Relaxed structures from a DFT study of Sn on Al's site at the prismatic stacking fault on (11-20) in AlN (P63mc)

They can include metastable forms and reference structures, such as a clean host or a free molecule. Learned potentials proposed many of the starting structures, and made any amorphous part.

A guest at one site (Al119N120Sn, charge +1), relaxed in r2SCAN:
240
Lattice="9.9579 0 0 0 10.7633 0 -2.4895 0 23.4933" pbc="T T T"
Sn 0.015 0.896 0.718
N 3.04 0.897 0.718
Al 4.964 0.897 0.718
N 7.922 0.897 0.718
N 0.589 4.47 0.718
Al 2.495 4.488 0.718
N 5.574 4.484 0.718
Al 7.469 4.485 0.718
Al 0.005 6.272 0.718
N 3.081 6.28 0.718
Al 4.983 6.28 0.718
N 8.065 6.276 0.718
N 0.64 9.729 0.718
Al 2.551 9.826 0.718
Al 7.414 9.823 0.718
N 5.532 9.858 0.718
Al 2.551 1.812 2.31
N 5.533 1.796 2.279
Al 7.414 1.814 2.313
Al -0.003 3.639 2.306
N 3.087 3.605 2.277
Al 4.98 3.606 2.279
N 8.059 3.584 2.275
N 0.596 7.149 2.282
Al 2.498 7.163 2.282
N 5.574 7.17 2.274
Al 7.471 7.165 2.278
Al -0.003 8.917 2.31
N 3.087 8.959 2.287
Al 4.98 8.957 2.29
N 8.059 8.97 2.268
N 0.641 1.857 2.391
N 3.088 0.892 3.845
N 8.06 0.902 3.824
N 0.599 4.494 3.849
Al 2.5 4.493 3.845
N 5.576 4.484 3.83
Al 7.472 4.49 3.842
N 3.089 6.281 3.834
Al 4.987 6.278 3.838
N 8.065 6.281 3.829
N 0.59 9.867 3.823
Al 2.496 9.863 3.84
N 5.576 9.864 3.828
Al 7.471 9.864 3.836
Al -0.002 0.892 3.896
Al 4.981 0.889 3.851
Al 0.006 6.278 3.851
N 0.6 1.795 5.41
Al 2.501 1.798 5.404
N 5.578 1.792 5.387
Al 7.474 1.8 5.399
Al 0.008 3.589 5.404
N 3.088 3.59 5.386
Al 4.988 3.586 5.392
N 8.067 3.591 5.385
N 0.6 7.178 5.389
Al 2.501 7.179 5.393
N 5.578 7.174 5.384
Al 7.476 7.18 5.391
Al 0.008 8.966 5.398
N 3.086 8.974 5.386
Al 4.987 8.966 5.392
N 8.068 8.975 5.381
N 3.092 0.905 6.943
Al 4.989 0.887 6.945
N 8.069 0.905 6.938
N 0.601 4.481 6.942
Al 2.5 4.497 6.943
N 5.58 4.478 6.936
Al 7.477 4.497 6.942
Al 0.01 6.271 6.944
N 3.09 6.287 6.937
Al 4.988 6.269 6.94
N 8.069 6.288 6.935
N 0.601 9.861 6.938
Al 2.5 9.877 6.943
N 5.579 9.859 6.935
Al 7.476 9.877 6.941
Al 0.008 0.887 6.959
N 0.611 1.788 8.495
Al 2.503 1.818 8.502
N 5.589 1.787 8.487
Al 7.48 1.818 8.499
Al 0.012 3.568 8.502
N 3.1 3.598 8.487
Al 4.991 3.567 8.497
N 8.079 3.598 8.485
N 0.611 7.169 8.487
Al 2.502 7.199 8.498
N 5.589 7.168 8.485
Al 7.48 7.199 8.496
Al 0.012 8.948 8.499
Al 4.991 8.948 8.497
N 3.1 8.979 8.486
N 8.079 8.979 8.484
Al 0.021 0.895 10.019
Al 5 0.894 10.015
N 3.105 0.96 10.014
N 8.083 0.96 10.012
N 0.615 4.425 10.014
N 5.594 4.424 10.011
Al 2.511 4.49 10.015
Al 7.489 4.49 10.014
Al 0.021 6.278 10.015
N 3.105 6.343 10.012
Al 5 6.277 10.014
N 8.083 6.343 10.011
N 0.615 9.805 10.013
N 5.594 9.804 10.011
Al 2.511 9.87 10.015
Al 7.489 9.869 10.013
Al 2.511 0.894 11.817
Al 7.489 0.894 11.815
N 0.616 0.959 11.816
N 5.594 0.96 11.814
N 3.105 4.424 11.814
N 8.084 4.424 11.813
Al 0.021 4.49 11.817
Al 5 4.489 11.815
N 0.615 6.343 11.815
Al 2.511 6.277 11.816
N 5.594 6.343 11.814
Al 7.49 6.278 11.815
N 3.105 9.804 11.815
N 8.084 9.804 11.813
Al 0.022 9.869 11.817
Al 5 9.869 11.816
Al 0.014 1.817 13.331
N 3.102 1.787 13.34
Al 4.993 1.817 13.331
N 8.081 1.787 13.337
N 0.612 3.597 13.34
Al 2.504 3.567 13.332
N 5.591 3.597 13.339
Al 7.483 3.567 13.33
Al 0.014 7.199 13.333
N 3.102 7.168 13.341
Al 4.993 7.199 13.332
N 8.081 7.169 13.339
Al 2.504 8.948 13.333
Al 7.483 8.948 13.331
N 0.613 8.978 13.34
N 5.591 8.979 13.34
N 0.604 0.905 14.886
Al 2.502 0.887 14.887
N 5.583 0.905 14.887
Al 7.48 0.888 14.882
Al 0.012 4.496 14.887
N 3.093 4.478 14.889
Al 4.991 4.496 14.887
N 8.072 4.479 14.885
N 0.604 6.287 14.888
Al 2.502 6.269 14.888
N 5.583 6.287 14.889
Al 7.481 6.27 14.886
Al 0.012 9.878 14.887
N 3.093 9.86 14.889
Al 4.991 9.877 14.888
N 8.072 9.86 14.887
Al 0.014 1.798 16.431
N 3.092 1.793 16.439
Al 4.991 1.798 16.433
N 8.072 1.794 16.431
N 0.603 3.591 16.439
Al 2.502 3.586 16.435
N 5.582 3.591 16.44
Al 7.481 3.587 16.431
Al 0.013 7.179 16.435
N 3.092 7.174 16.441
Al 4.991 7.179 16.436
N 8.071 7.175 16.438
N 0.603 8.972 16.439
Al 2.502 8.967 16.436
N 5.582 8.973 16.441
Al 7.481 8.967 16.433
N 0.602 0.897 17.988
Al 2.501 0.895 17.983
N 5.579 0.898 17.992
Al 7.478 0.896 17.968
N -1.888 4.488 17.987
Al 0.012 4.488 17.984
N 3.09 4.485 17.995
Al 4.989 4.488 17.985
N 0.601 6.28 17.993
Al 2.5 6.278 17.987
N 5.58 6.281 17.995
Al 7.479 6.28 17.983
N -1.889 9.868 17.992
Al 0.012 9.868 17.984
N 3.09 9.866 17.995
Al 4.988 9.868 17.986
N -1.89 1.797 19.521
Al 0.011 1.796 19.526
N 3.089 1.794 19.544
Al 4.984 1.798 19.531
N 0.598 3.587 19.545
Al 2.498 3.588 19.538
N 5.578 3.588 19.546
Al 7.477 3.591 19.526
N -1.89 7.18 19.542
Al 0.011 7.177 19.537
N 3.088 7.177 19.547
Al 4.986 7.177 19.539
N 0.597 8.971 19.545
Al 2.497 8.968 19.537
N 5.578 8.972 19.549
Al 7.476 8.968 19.531
Al 7.466 0.892 21.033
N 0.598 0.891 21.085
Al 2.491 0.89 21.079
N 5.571 0.9 21.105
N -1.891 4.495 21.081
Al 0.01 4.492 21.085
N 3.087 4.485 21.099
Al 4.983 4.489 21.087
N 0.6 6.28 21.096
Al 2.498 6.279 21.092
N 5.576 6.28 21.1
Al 7.474 6.279 21.078
N -1.899 9.867 21.106
Al 0.007 9.862 21.09
N 3.086 9.865 21.101
Al 4.982 9.863 21.093
N -1.849 1.858 22.539
Al 0.062 1.812 22.619
Al 4.925 1.814 22.616
Al 7.465 3.64 22.624
N -1.893 7.149 22.648
Al 0.009 7.163 22.647
Al 7.465 8.918 22.619
N 0.597 8.959 22.643
Al 2.49 8.958 22.639
N 3.043 1.796 22.651
N 0.597 3.605 22.653
Al 2.491 3.606 22.65
N 5.57 3.583 22.655
N 3.085 7.171 22.656
Al 4.981 7.165 22.652
N 5.57 8.97 22.662

A guest at one site (Al119N120Sn, charge +1), relaxed in r2SCAN:
240
Lattice="9.9579 0 0 0 10.7633 0 -2.4895 0 23.4933" pbc="T T T"
Al 0.001 0.885 0.738
N 3.081 0.898 0.715
N 8.066 0.887 0.734
N 0.554 4.487 0.726
Al 0.002 6.297 0.726
N 3.081 6.274 0.722
N 8.066 6.296 0.724
N 5.576 9.839 0.729
N 0.596 9.861 0.72
Al 2.492 9.856 0.725
Al 7.478 9.854 0.73
Al 4.976 0.845 0.757
Al 2.436 4.505 0.76
N 5.62 4.548 0.837
Al 7.531 4.503 0.757
Al 4.976 6.33 0.753
N 0.597 1.792 2.276
Al 2.493 1.791 2.283
N 5.569 1.795 2.271
Al 7.476 1.79 2.287
Al 0.002 3.581 2.297
N 3.082 3.592 2.271
Al 4.977 3.583 2.343
N 8.067 3.582 2.292
N 0.598 7.176 2.278
Al 2.494 7.18 2.289
N 5.578 7.185 2.296
Al 7.479 7.183 2.291
Al 0.009 8.97 2.285
N 3.087 8.971 2.277
Al 4.985 8.969 2.298
N 8.068 8.971 2.281
Al 0.008 0.895 3.839
N 3.089 0.9 3.827
Al 4.987 0.895 3.846
N 8.066 0.899 3.832
N 0.6 4.484 3.832
Al 2.495 4.489 3.846
Al 0.009 6.279 3.839
N 3.089 6.28 3.83
N 8.067 6.279 3.832
N 0.599 9.867 3.829
Al 2.497 9.869 3.838
N 5.579 9.871 3.834
Al 7.48 9.869 3.84
N 5.579 4.487 3.855
Al 7.48 4.487 3.851
Al 4.988 6.281 3.851
N 0.601 1.792 5.383
Al 2.5 1.797 5.39
N 5.58 1.794 5.386
Al 7.481 1.797 5.393
Al 0.012 3.585 5.394
N 3.09 3.59 5.386
Al 4.989 3.585 5.408
N 8.071 3.59 5.391
N 0.601 7.174 5.384
Al 2.5 7.181 5.391
N 5.581 7.177 5.39
Al 7.481 7.18 5.393
Al 0.012 8.968 5.39
N 3.091 8.974 5.383
Al 4.991 8.969 5.394
N 8.07 8.973 5.385
Al 0.011 0.887 6.939
N 3.092 0.906 6.935
Al 4.99 0.887 6.941
N 8.071 0.905 6.937
N 0.603 4.479 6.937
Al 2.5 4.497 6.941
N 5.583 4.48 6.945
Al 7.481 4.497 6.944
Al 0.012 6.27 6.939
N 3.092 6.287 6.936
Al 4.99 6.271 6.943
N 8.072 6.287 6.937
N 0.603 9.86 6.935
Al 2.501 9.878 6.938
N 5.582 9.861 6.938
Al 7.48 9.878 6.94
N 0.612 1.786 8.484
Al 2.503 1.817 8.494
N 5.591 1.787 8.486
Al 7.483 1.817 8.496
Al 0.014 3.566 8.496
N 3.102 3.597 8.485
Al 4.993 3.566 8.5
N 8.081 3.597 8.487
N 0.612 7.169 8.484
Al 2.503 7.2 8.494
N 5.591 7.17 8.487
Al 7.483 7.199 8.496
Al 0.014 8.949 8.494
Al 4.993 8.949 8.496
N 3.102 8.979 8.484
N 8.081 8.979 8.485
Al 0.022 0.895 10.011
Al 5.001 0.895 10.012
N 3.105 0.961 10.01
N 8.084 0.96 10.011
N 0.616 4.424 10.011
N 5.596 4.424 10.013
Al 2.511 4.49 10.01
Al 7.491 4.489 10.012
Al 0.022 6.277 10.011
N 3.105 6.343 10.01
Al 5.001 6.278 10.012
N 8.084 6.343 10.011
N 0.616 9.805 10.01
N 5.595 9.805 10.011
Al 2.511 9.87 10.01
Al 7.491 9.87 10.011
Al 2.511 0.895 11.811
Al 7.49 0.895 11.813
N 0.616 0.96 11.813
N 5.595 0.96 11.813
N 3.106 4.424 11.81
N 8.085 4.424 11.813
Al 0.022 4.489 11.812
Al 5.001 4.489 11.812
N 0.616 6.343 11.813
Al 2.511 6.277 11.811
N 5.595 6.343 11.813
Al 7.491 6.277 11.813
N 3.105 9.805 11.812
N 8.084 9.805 11.813
Al 0.022 9.87 11.812
Al 5.001 9.87 11.813
Al 0.014 1.817 13.329
N 3.102 1.787 13.337
Al 4.993 1.817 13.328
N 8.081 1.786 13.339
N 0.612 3.597 13.338
Al 2.503 3.566 13.323
N 5.592 3.597 13.337
Al 7.483 3.566 13.328
Al 0.014 7.199 13.329
N 3.102 7.17 13.336
Al 4.993 7.2 13.328
N 8.081 7.169 13.339
Al 2.504 8.949 13.328
Al 7.483 8.949 13.33
N 0.612 8.979 13.339
N 5.591 8.979 13.339
N 0.603 0.905 14.888
Al 2.501 0.887 14.882
N 5.582 0.905 14.887
Al 7.48 0.887 14.885
Al 0.011 4.497 14.882
N 3.093 4.48 14.878
Al 4.991 4.497 14.88
N 8.072 4.479 14.886
N 0.603 6.287 14.887
Al 2.501 6.271 14.88
N 5.582 6.287 14.887
Al 7.48 6.27 14.885
Al 0.011 9.878 14.885
N 3.093 9.861 14.886
Al 4.991 9.878 14.884
N 8.071 9.86 14.888
Al 0.01 1.797 16.433
N 3.091 1.794 16.437
Al 4.991 1.797 16.431
N 8.069 1.792 16.44
N 0.601 3.59 16.437
Al 2.5 3.585 16.415
N 5.582 3.59 16.433
Al 7.48 3.585 16.43
Al 0.011 7.181 16.432
N 3.091 7.177 16.433
Al 4.991 7.18 16.431
N 8.07 7.174 16.44
N 0.602 8.974 16.44
Al 2.501 8.969 16.43
N 5.581 8.973 16.439
Al 7.48 8.968 16.434
N 0.6 0.9 17.997
Al 2.498 0.895 17.978
N 5.576 0.899 17.992
Al 7.477 0.895 17.984
N -1.89 4.484 17.992
Al 0.006 4.489 17.977
N 3.09 4.487 17.968
Al 4.99 4.487 17.973
N 0.599 6.28 17.993
Al 2.498 6.281 17.972
N 5.578 6.279 17.992
Al 7.478 6.279 17.985
N -1.89 9.867 17.994
Al 0.008 9.869 17.985
N 3.09 9.871 17.989
Al 4.99 9.869 17.984
N -1.892 1.792 19.548
Al 0.003 1.791 19.54
Al 4.986 1.79 19.537
Al 2.488 3.583 19.48
N 5.578 3.582 19.532
Al 7.471 3.581 19.526
N -1.891 7.176 19.546
Al 0.004 7.18 19.534
N 3.089 7.185 19.527
Al 4.99 7.183 19.532
N 0.597 8.971 19.547
Al 2.495 8.969 19.525
N 5.579 8.971 19.543
Al 7.477 8.97 19.539
N 3.08 1.795 19.553
N 0.592 3.592 19.552
N 3.13 4.548 20.986
Al 2.487 0.845 21.066
N 0.591 0.897 21.109
N 5.576 0.887 21.09
Al 7.47 0.885 21.086
N -1.935 4.487 21.098
Al -0.054 4.505 21.064
Al 5.041 4.503 21.066
N 0.591 6.274 21.102
Al 2.487 6.33 21.07
N 5.577 6.296 21.1
Al 7.47 6.297 21.097
N 3.086 9.839 21.095
N -1.893 9.861 21.103
Al 0.003 9.856 21.099
Al 4.988 9.854 21.094
N 3.13 1.656 22.658
N -1.936 1.785 22.658
Al -0.054 1.75 22.658
Al 5.041 1.753 22.658
N 0.454 3.588 22.658
Sn 2.505 3.587 22.658
N 5.53 3.588 22.658
Al 7.454 3.587 22.658
N -1.894 7.175 22.658
Al 0.001 7.176 22.658
N 3.079 7.161 22.658
Al 4.985 7.178 22.658
N 0.597 8.966 22.658
Al 2.495 8.963 22.658
N 5.571 8.971 22.658
Al 7.473 8.971 22.658
